Relaxed surfaces of K2MgZnF6 (Fm-3m)

Miller indices refer to the conventional cell with roughly a = 8.0 Å. A slab's termination, or an adsorbate's site, needn't be the most stable one. Unless it was free, the lattice is the bulk crystal's, which may come from another functional.

A (100) slab (18 F, 6 K, 3 Mg and 3 Zn atoms), relaxed in r2SCAN with the first 10 atoms held:
30
Lattice="5.6757 0 0 0 5.6757 0 0 0 25.6159" pbc="T T F"
Zn 0 0 11.793
F 1.435 1.435 11.793
F 4.241 1.435 11.793
Mg 2.838 2.838 11.793
F 1.435 4.241 11.793
F 4.241 4.241 11.793
F 0 0 13.823
K 2.838 0 13.8
K 0 2.838 13.8
F 2.838 2.838 13.777
F 1.412 1.412 7.729
F 4.264 1.412 7.729
F 1.412 4.264 7.729
F 4.264 4.264 7.729
Mg 0 0 7.826
Zn 2.838 2.838 7.823
K 2.838 0 9.727
K 0 2.838 9.727
F 0 0 9.761
F 2.838 2.838 9.817
Mg 0 0 15.822
F 1.401 1.401 15.793
F 4.275 1.401 15.793
Zn 2.838 2.838 15.822
F 1.401 4.275 15.793
F 4.275 4.275 15.793
K 2.838 0 17.689
K 0 2.838 17.689
F 0 0 17.787
F 2.838 2.838 17.819

A (211) slab (42 F, 14 K, 7 Mg and 7 Zn atoms), relaxed in r2SCAN:
70
Lattice="5.6757 0 0 0 13.9025 0 0 0 27.0474" pbc="T T F"
F 2.924 1.262 7.356
F 2.914 8.2 7.374
K 2.917 5.886 8.383
K 2.917 12.85 8.467
F 0.084 12.929 8.735
Zn 2.918 2.399 8.752
F 0.08 5.95 8.757
Mg 2.919 9.321 8.776
F 1.511 10.416 9.33
F 4.332 10.413 9.327
F 1.498 3.503 9.385
F 4.34 3.501 9.385
Mg 0.08 4.686 10.18
F 2.92 8.092 10.229
Zn 0.081 11.634 10.164
K 0.079 1.118 10.276
F 2.918 1.122 10.27
K 0.082 8.053 10.277
F 1.495 5.749 11.11
F 4.342 5.749 11.11
F 1.532 12.73 11.115
F 4.302 12.73 11.111
F 0.081 3.455 11.815
F 0.08 10.391 11.845
K 2.919 3.507 11.922
Zn 2.919 6.919 11.899
K 2.919 10.465 11.925
Mg 2.918 13.882 11.894
F 1.516 1.145 12.697
F 4.321 1.145 12.696
F 1.486 8.121 12.717
F 4.35 8.121 12.717
Zn 0.081 2.317 13.524
K 0.08 5.792 13.532
F 2.919 5.775 13.545
Mg 0.081 9.268 13.524
K 0.08 12.745 13.515
F 2.919 12.762 13.502
F 1.486 10.416 14.33
F 4.35 10.416 14.33
F 1.516 3.489 14.351
F 4.321 3.489 14.351
K 2.919 1.127 15.126
K 2.919 8.071 15.123
Zn 2.919 11.618 15.148
F 0.081 1.179 15.233
Mg 2.918 4.655 15.153
F 0.08 8.146 15.202
F 1.532 5.807 15.932
F 4.302 5.807 15.936
F 1.495 12.787 15.938
F 4.342 12.788 15.938
K 0.079 3.516 16.772
F 2.918 3.512 16.778
F 2.92 10.444 16.819
K 0.082 10.484 16.771
Zn 0.081 6.903 16.884
Mg 0.08 13.851 16.868
F 1.498 1.132 17.662
F 4.34 1.133 17.662
F 1.511 8.12 17.718
F 4.332 8.123 17.721
Zn 2.918 2.235 18.296
F 0.084 5.608 18.312
Mg 2.919 9.215 18.271
F 0.08 12.587 18.29
K 2.917 5.687 18.58
K 2.917 12.65 18.664
F 2.924 3.372 19.692
F 2.914 10.337 19.673

A (110) slab (24 F, 8 K, 4 Mg and 4 Zn atoms), relaxed in r2SCAN:
40
Lattice="5.6757 0 0 0 8.0266 0 0 0 26.9433" pbc="T T F"
F 1.353 0 8.024
F 4.457 4.013 8.102
K 0.037 1.993 9.026
K 0.037 6.033 9.026
Zn 2.711 0 9.314
F 2.872 2.041 9.27
Mg 3.053 4.013 9.335
F 2.872 5.986 9.27
F 4.387 0 10.404
F 1.346 4.013 10.375
F 1.506 0 10.875
F 4.146 4.013 10.895
Mg 5.631 0 12.039
F 0.006 1.984 12.042
Zn 0.068 4.013 12.043
F 0.006 6.042 12.042
K 2.838 2.004 12.083
K 2.838 6.022 12.083
F 4.116 0 13.29
F 1.588 4.013 13.343
F 1.25 0 13.6
F 4.398 4.013 13.653
Zn 2.77 0 14.9
K 0 2.009 14.861
F 2.832 2.029 14.901
Mg 2.882 4.013 14.905
K 0 6.018 14.861
F 2.832 5.998 14.901
F 4.368 0 16.048
F 1.332 4.013 16.069
F 4.127 4.013 16.54
F 1.492 0 16.568
Mg 5.461 0 17.608
Zn 0.127 4.013 17.629
F 5.641 1.973 17.674
F 5.641 6.054 17.674
K 2.801 2.02 17.918
K 2.801 6.007 17.918
F 4.056 0 18.841
F 1.485 4.013 18.92

A (310) slab (54 F, 18 K, 9 Mg and 9 Zn atoms), relaxed in r2SCAN:
90
Lattice="8.0266 0 0 0 12.6912 0 0 0 26.9964" pbc="T T F"
F 0 2.128 7.802
F 0 8.601 7.904
F 2.186 3.795 8.274
F 5.84 3.795 8.274
Zn 0 3.852 8.443
K 1.871 10.234 8.501
K 6.155 10.234 8.501
Mg 4.013 4.041 8.632
F 0 5.682 8.973
F 0 11.954 9.076
F 4.013 12.15 9.074
F 4.013 5.8 9.233
K 1.879 1.2 9.518
K 6.148 1.2 9.518
Mg 0 7.629 9.542
F 2.042 7.695 9.685
F 5.985 7.695 9.685
Zn 4.013 7.646 9.855
F 4.013 9.597 10.062
F 4.013 3.013 10.222
F 0 3.255 10.383
F 0 9.45 10.468
Mg 4.013 11.468 10.905
K 1.934 5.114 10.975
K 6.092 5.114 10.975
Zn 0 11.421 10.976
F 2.041 11.407 10.978
F 5.985 11.407 10.978
F 0 6.912 11.502
F 0 0.682 11.551
F 4.013 0.592 11.701
F 4.013 7.143 11.739
Mg 0 2.531 12.219
Zn 4.013 2.525 12.236
F 1.988 2.561 12.214
F 6.038 2.561 12.214
K 1.955 8.913 12.246
K 6.072 8.913 12.246
F 4.013 4.514 12.694
F 4.013 10.662 12.771
F 0 4.41 12.909
F 0 10.839 12.921
K 2.015 0 13.498
K 6.012 0 13.498
Zn 0 6.346 13.498
F 2.021 6.346 13.498
Mg 4.013 6.346 13.498
F 6.006 6.346 13.498
F 0 1.852 14.075
F 0 8.281 14.087
F 4.013 2.029 14.225
F 4.013 8.177 14.303
K 1.955 3.778 14.751
K 6.072 3.778 14.751
F 1.988 10.13 14.782
F 6.038 10.13 14.782
Mg 0 10.16 14.777
Zn 4.013 10.166 14.76
F 4.013 5.548 15.257
F 4.013 12.099 15.296
F 0 12.009 15.446
F 0 5.779 15.494
Zn 0 1.27 16.021
F 2.041 1.284 16.019
F 5.985 1.284 16.019
K 1.934 7.577 16.021
K 6.092 7.577 16.021
Mg 4.013 1.224 16.092
F 0 3.241 16.528
F 0 9.436 16.613
F 4.013 9.678 16.775
F 4.013 3.094 16.934
Zn 4.013 5.046 17.141
F 2.042 4.996 17.312
F 5.985 4.996 17.312
Mg 0 5.062 17.454
K 1.879 11.491 17.479
K 6.148 11.491 17.479
F 4.013 6.892 17.763
F 4.013 0.541 17.922
F 0 0.737 17.92
F 0 7.009 18.024
Mg 4.013 8.65 18.364
K 1.871 2.457 18.495
K 6.155 2.457 18.495
Zn 0 8.84 18.554
F 2.186 8.897 18.722
F 5.84 8.897 18.722
F 0 4.09 19.093
F 0 10.563 19.195

A (210) slab (36 F, 12 K, 6 Mg and 6 Zn atoms), relaxed in r2SCAN:
60
Lattice="8.0266 0 0 -4.0133 8.974 0 0 0 26.349" pbc="T T F"
F 0.082 1.991 7.84
K 1.982 6.509 7.922
F 2.288 3.801 8.211
F 5.869 3.521 8.555
Zn -0.045 3.573 8.74
F 3.876 7.974 8.717
F 0.169 8.18 8.781
Mg 4.03 3.698 8.908
K 1.901 0.599 9.181
F 0.076 5.356 9.381
K 6.152 0.834 9.5
F 3.982 5.308 9.808
F 3.878 2.428 10.278
Mg -0.006 7.199 10.442
F -1.959 7.173 10.524
Zn 4.044 7.208 10.499
F 0.034 2.826 10.581
F 1.973 7.095 10.574
F 0.016 0.087 11.329
K 1.975 4.518 11.47
K -1.973 4.554 11.452
F 0.016 8.884 11.505
Zn 3.999 1.75 12.246
F 6.029 1.846 12.193
F -0.028 6.17 12.19
Mg 0.003 1.803 12.28
F 1.985 1.83 12.32
F 4.065 6.348 12.355
F 4.033 3.641 13.042
K -2.006 8.093 13.173
K 2.006 8.06 13.176
F -0.02 3.539 13.307
F -0.051 0.832 13.994
F 2.028 5.35 14.029
Zn 0.014 5.429 14.103
Mg 4.01 5.376 14.069
F 4.042 1.009 14.159
F -2.016 5.333 14.156
F -0.016 7.269 14.844
K 5.986 2.625 14.897
K 2.038 2.661 14.879
F 3.997 7.093 15.02
F 5.973 0.006 15.825
F 2.04 0.084 15.775
F 3.979 4.353 15.768
Zn 3.982 8.945 15.85
Mg 0.006 8.955 15.907
F 0.135 4.751 16.071
F 0.031 1.872 16.542
K -2.138 6.345 16.849
F 3.937 1.823 16.968
K 2.112 6.58 17.168
Mg -0.016 3.481 17.441
Zn 4.058 3.606 17.609
F -0.169 7.973 17.568
F 4.151 8.179 17.632
F 6.171 3.659 17.794
F 1.725 3.378 18.138
K 2.032 0.67 18.427
F 3.932 5.188 18.509

A (221) slab (48 F, 16 K, 8 Mg and 8 Zn atoms), relaxed in r2SCAN with the first 30 atoms held:
80
Lattice="5.6757 0 0 0 17.027 0 0 0 25.6159" pbc="T T F"
F 0 3.762 11.147
K 2.838 3.784 11.139
K 0 12.297 11.139
F 2.838 12.319 11.132
Mg 0 1.892 11.808
F 1.435 6.154 11.823
F 4.241 6.154 11.823
Zn 2.838 10.405 11.808
F 1.435 14.657 11.793
F 4.241 14.657 11.793
F 0 0.021 12.47
K 2.838 0 12.477
K 0 8.513 12.477
F 2.838 8.492 12.485
F 1.403 2.36 13.131
F 4.273 2.36 13.131
Mg 2.838 6.622 13.146
Zn 0 15.135 13.146
F 1.403 10.884 13.161
F 4.273 10.884 13.161
K 0 4.73 13.815
F 2.838 4.751 13.807
F 0 13.222 13.823
K 2.838 13.243 13.815
Zn 2.838 2.838 14.484
F 1.435 7.089 14.469
F 4.241 7.089 14.469
Mg 0 11.351 14.484
F 1.435 15.613 14.499
F 4.241 15.613 14.499
F 3.741 4.285 6.428
F 4.668 12.886 6.479
K 5.499 2.683 7.376
F 4.301 0.557 7.989
Mg 2.868 4.513 7.993
K 3.01 11.335 7.992
Zn 5.668 13.079 7.958
F 4.129 9.064 8.079
F 2.422 2.701 8.38
F 0.297 11.179 8.437
F 1.426 5.278 8.939
F 1.442 13.709 9.001
Zn 2.92 0.936 9.232
F 4.185 5.099 9.202
Mg 5.563 9.432 9.238
F 4.313 13.667 9.253
F 0.075 7.58 9.818
K 2.898 7.552 9.825
F 2.74 16.054 9.811
K 5.603 16.108 9.809
F 1.508 9.82 10.342
F 1.359 1.316 10.431
Zn 0.025 5.651 10.421
Mg 2.826 14.184 10.439
F 4.198 1.467 10.617
F 4.382 10.012 10.612
F 2.839 0.954 15.061
F 5.674 9.518 15.071
K 0.014 0.851 15.19
K 2.828 9.378 15.188
F 4.311 3.274 15.804
F 4.281 11.806 15.815
Mg 2.841 16.151 15.85
Zn 5.673 7.627 15.868
F 1.324 11.801 15.969
F 1.543 3.265 16.094
F 2.811 14.205 16.525
F 0.022 5.638 16.596
K 2.819 6.102 16.616
K 0.02 14.617 16.622
Mg 5.654 3.818 16.987
Zn 2.859 12.373 16.999
F 4.255 16.637 17.033
F 4.233 8.143 17.063
F 1.39 8.191 17.09
F 1.475 16.689 17.063
K 5.535 10.096 17.935
K 3.004 1.544 18.005
F 5.188 3.022 18.543
F 3.241 11.506 18.548
